Relaxed structures from a DFT study of gaseous MoCl(OEt); name: chloro(ethoxo)molybdenum

They can include metastable forms and fragments. An ion may have rearranged or come apart. Learned potentials proposed many of the starting structures.

The neutral form of MoCl(OEt) (2 C, 1 Cl, 5 H, 1 Mo and 1 O atoms, quintet), relaxed in ωB97X-D3(BJ):
10
pbc="F F F"
Mo -1.496 1.694 0.479
Cl -0.832 3.727 -0.347
C 0.956 -0.453 0.323
C -0.312 -0.939 -0.362
O -1.413 -0.075 -0.147
H 1.778 -1.151 0.144
H 0.806 -0.373 1.403
H 1.257 0.526 -0.063
H -0.594 -1.929 0.012
H -0.149 -1.027 -1.442

The cation of MoCl(OEt) (2 C, 1 Cl, 5 H, 1 Mo and 1 O atoms, charge +1, quartet), relaxed in ωB97X-D3(BJ):
10
pbc="F F F"
Mo 2.013 -0.149 1.375
Cl 2.495 1.934 1.863
C -0.804 0.513 -0.525
C -0.416 -0.935 -0.346
O 0.79 -1.036 0.471
H -1.707 0.565 -1.135
H -0.019 1.073 -1.041
H -1.021 0.987 0.435
H -0.165 -1.433 -1.283
H -1.167 -1.519 0.187

The anion of MoCl(OEt) (2 C, 1 Cl, 5 H, 1 Mo and 1 O atoms, charge -1, sextet), relaxed in ωB97X-D3(BJ):
10
pbc="F F F"
Mo -1.249 2.055 -0.142
Cl -1.5 4.489 -0.425
C 1.069 -0.738 0.333
C -0.353 -0.922 -0.208
O -1.233 0.034 0.252
H 1.742 -1.529 -0.024
H 1.055 -0.753 1.427
H 1.465 0.232 0.015
H -0.702 -1.931 0.086
H -0.295 -0.937 -1.316
